Relaxed point defects in SbCd2Na3O6 (C2/m)

Each is one defect in a periodic cell, named by the atoms that it adds and removes. Nearby atoms may have rearranged, and its site needn't be the most stable one. Unless it was free, the lattice is the bulk crystal's, which may come from another functional.

One interstitial H atom (Cd12HNa18O36Sb6, charge +1), loosely relaxed in r2SCAN:
73
Lattice="0 -9.8108 0 8.5389 -4.9054 -0.0718 -3.8237 0 10.8233" pbc="T T T"
Sb 5.781 -9.812 -0.038
O 6.549 -11.26 1.115
O 0.852 -8.379 1.149
O 6.549 -8.369 1.118
O 3.688 -6.347 1.123
O 1.211 -4.907 1.094
O 6.908 -4.906 1.056
O 3.684 -3.472 1.125
O 0.854 -1.439 1.147
O 4.147 -9.81 1.344
H 4.552 -9.81 2.257
Na 7.571 -9.813 2.635
Na 4.753 -11.813 2.689
Na 1.799 -9.813 2.719
Na -0.931 -8.159 2.694
Na 4.754 -7.808 2.687
Na 1.868 -6.558 2.673
Na 4.708 -4.905 2.66
Na 1.867 -3.257 2.673
Na -0.931 -1.655 2.691
O 5.343 -9.815 3.983
O 5.792 -13.29 4.149
O 2.926 -11.272 4.137
O 2.925 -8.35 4.142
O 5.794 -6.331 4.144
O -0.267 -9.813 4.241
O 0.096 -6.341 4.197
O 2.58 -4.908 4.222
O 0.094 -3.471 4.2
Cd 6.616 -11.441 5.275
Sb 3.764 -9.815 5.261
Cd 6.612 -8.187 5.272
Sb 6.627 -4.909 5.326
Cd 0.921 -8.178 5.376
Cd 3.764 -6.537 5.372
Sb 0.924 -4.909 5.366
Cd 3.76 -3.28 5.372
Cd 0.925 -1.64 5.375
O 4.627 -11.231 6.432
O 4.624 -8.403 6.435
O 2.147 -9.815 6.466
O 1.746 -6.346 6.545
O -0.748 -4.909 6.493
O 4.975 -4.909 6.48
O 1.744 -3.478 6.548
O -1.093 -8.375 6.561
O -1.091 -1.448 6.557
Na 2.831 -11.451 8.022
Na 2.827 -8.176 8.019
Na -0.044 -6.541 8.045
Na -2.83 -4.907 8.035
Na 2.83 -4.908 8.046
Na -0.049 -3.273 8.041
Na -0.06 -9.812 8.106
Na -2.857 -8.157 8.089
Na -2.854 -1.657 8.09
O 3.912 -13.277 9.563
O 3.535 -9.81 9.585
O -1.79 -6.334 9.596
O 3.914 -6.341 9.559
O 0.686 -4.904 9.624
O -1.792 -3.475 9.599
O 1.007 -11.199 9.701
O -2.124 -9.812 9.683
O 1.004 -8.417 9.706
Cd 1.894 -6.529 10.74
Cd 1.889 -3.281 10.74
Sb -3.806 -9.813 10.806
Cd -0.998 -8.144 10.79
Cd -3.793 -6.543 10.793
Sb -0.965 -4.908 10.77
Cd -3.796 -3.269 10.793
Cd -0.993 -1.668 10.79
